Relaxed structures: P-3m1 CaMg2Sb2(0001) on R-3m Sb2Te2Se(0001)

3 cells of CaMg2Sb2(0001) on 4 of Sb2Te2Se(0001), with [01-10] along [1-210]; the film is strained by +4.2% and +4.2% in the plane and −2.6% along its normal. The learned potential PET-MAD placed the film on the substrate, for up to three pairs of terminations. DFT then relaxed up to 6 Å on each side of the interface, with the rest of the substrate held and the rest of the film rigid, and the same atoms of each slab alone.

The interface (9 Ca, 18 Mg, 42 Sb, 12 Se and 24 Te atoms), relaxed in r2SCAN+rVV10:
105
Lattice="8.3982 0 0 -4.1991 7.273 0 0 0 64" pbc="T T F"
Te -2.095 3.635 7.179
Te 2.104 3.635 7.179
Te -4.194 7.272 7.179
Te 0.005 7.272 7.179
Sb 2.103 1.214 8.903
Sb 6.302 1.214 8.903
Sb 0.004 4.85 8.903
Sb 4.203 4.85 8.903
Se 0.006 2.427 10.699
Se 4.205 2.427 10.699
Se -2.094 6.063 10.699
Se 2.105 6.063 10.699
Sb 0 0 12.493
Sb 4.199 0 12.493
Sb -2.1 3.636 12.493
Sb 2.099 3.636 12.493
Te 2.099 1.212 14.227
Te 6.299 1.212 14.227
Te 0 4.849 14.227
Te 4.199 4.849 14.227
Te 0 2.424 17.336
Te 4.199 2.424 17.336
Te -2.1 6.061 17.336
Te 2.099 6.061 17.336
Sb 0 0 19.071
Sb 4.199 0 19.071
Sb -2.099 3.636 19.071
Sb 2.099 3.636 19.071
Se 2.099 1.212 20.852
Se 6.299 1.212 20.852
Se 0 4.849 20.852
Se 4.199 4.849 20.852
Sb 0 2.424 22.633
Sb 4.199 2.424 22.633
Sb -2.1 6.061 22.633
Sb 2.099 6.061 22.633
Te 0 0 24.368
Te 4.199 0 24.368
Te -2.099 3.636 24.368
Te 2.099 3.636 24.368
Te 2.099 1.212 27.477
Te 6.299 1.212 27.477
Te 0 4.849 27.477
Te 4.199 4.849 27.477
Sb 0 2.424 29.211
Sb 4.199 2.424 29.211
Sb -2.1 6.061 29.211
Sb 2.099 6.061 29.211
Se 4.224 0.061 31.021
Se 2.04 3.629 31.017
Se 6.297 3.634 30.963
Se -4.168 7.225 31.021
Sb 6.19 1.191 32.764
Sb 0.089 4.764 32.753
Sb 4.229 4.952 32.759
Sb 2.098 1.204 32.873
Te 2.088 6.061 34.518
Te 4.217 2.405 34.583
Te 0.002 2.475 34.583
Te -2.149 6.05 34.577
Mg 4.893 1.235 37.346
Mg 0.706 3.637 37.347
Mg -3.48 6.079 37.348
Sb 7.687 1.2 38.046
Sb 3.493 3.68 38.057
Sb -0.661 6.076 38.052
Ca 2.106 1.227 39.87
Ca -2.093 3.65 39.874
Ca 2.105 6.076 39.895
Sb 4.903 1.23 41.661
Sb 0.703 3.647 41.661
Sb -3.489 6.074 41.66
Mg -0.693 1.228 42.524
Mg 3.506 3.652 42.524
Mg -0.693 6.077 42.524
Mg 4.905 1.226 44.544
Mg 0.706 3.65 44.544
Mg -3.493 6.074 44.544
Sb -0.694 1.227 45.407
Sb 3.505 3.652 45.407
Sb -0.694 6.076 45.407
Ca 2.105 1.227 47.208
Ca -2.094 3.651 47.208
Ca 2.105 6.076 47.208
Sb 4.906 1.228 49.006
Sb 0.707 3.653 49.006
Sb -3.492 6.077 49.006
Mg -0.693 1.228 49.869
Mg 3.506 3.652 49.869
Mg -0.693 6.077 49.869
Mg 4.905 1.226 51.889
Mg 0.706 3.65 51.889
Mg -3.493 6.074 51.889
Sb -0.694 1.227 52.752
Sb 3.505 3.652 52.752
Sb -0.694 6.076 52.752
Ca 2.107 1.229 54.482
Ca -2.092 3.653 54.482
Ca 2.107 6.078 54.482
Sb 4.9 1.228 56.366
Sb 0.701 3.653 56.366
Sb -3.498 6.077 56.366
Mg -0.7 1.23 56.842
Mg 3.499 3.654 56.842
Mg -0.7 6.078 56.842

The strained slab of P-3m1 CaMg2Sb2(0001) alone (9 Ca, 18 Mg and 18 Sb atoms), relaxed in r2SCAN+rVV10:
45
Lattice="8.3982 0 0 -4.1991 7.273 0 0 0 33.6" pbc="T T F"
Mg 4.906 1.228 7.173
Mg 0.706 3.654 7.167
Mg -3.494 6.08 7.171
Sb -0.691 1.229 7.631
Sb 3.507 3.654 7.63
Sb -0.692 6.075 7.63
Ca 2.105 1.225 9.516
Ca -2.092 3.65 9.516
Ca 2.106 6.07 9.518
Sb 4.905 1.227 11.251
Sb 0.705 3.651 11.252
Sb -3.495 6.076 11.253
Mg -0.693 1.228 12.115
Mg 3.507 3.653 12.115
Mg -0.693 6.077 12.115
Mg 4.905 1.226 14.135
Mg 0.706 3.65 14.135
Mg -3.493 6.074 14.135
Sb -0.694 1.228 14.998
Sb 3.505 3.652 14.998
Sb -0.694 6.076 14.998
Ca 2.105 1.227 16.799
Ca -2.094 3.652 16.799
Ca 2.105 6.076 16.799
Sb 4.906 1.228 18.597
Sb 0.707 3.653 18.597
Sb -3.492 6.077 18.597
Mg -0.693 1.228 19.46
Mg 3.507 3.653 19.46
Mg -0.693 6.077 19.46
Mg 4.905 1.226 21.48
Mg 0.706 3.65 21.48
Mg -3.493 6.074 21.48
Sb -0.694 1.228 22.343
Sb 3.505 3.652 22.343
Sb -0.694 6.076 22.343
Ca 2.107 1.229 24.073
Ca -2.092 3.654 24.073
Ca 2.107 6.078 24.073
Sb 4.9 1.229 25.956
Sb 0.701 3.653 25.956
Sb -3.498 6.077 25.956
Mg -0.699 1.23 26.433
Mg 3.5 3.654 26.433
Mg -0.699 6.079 26.433
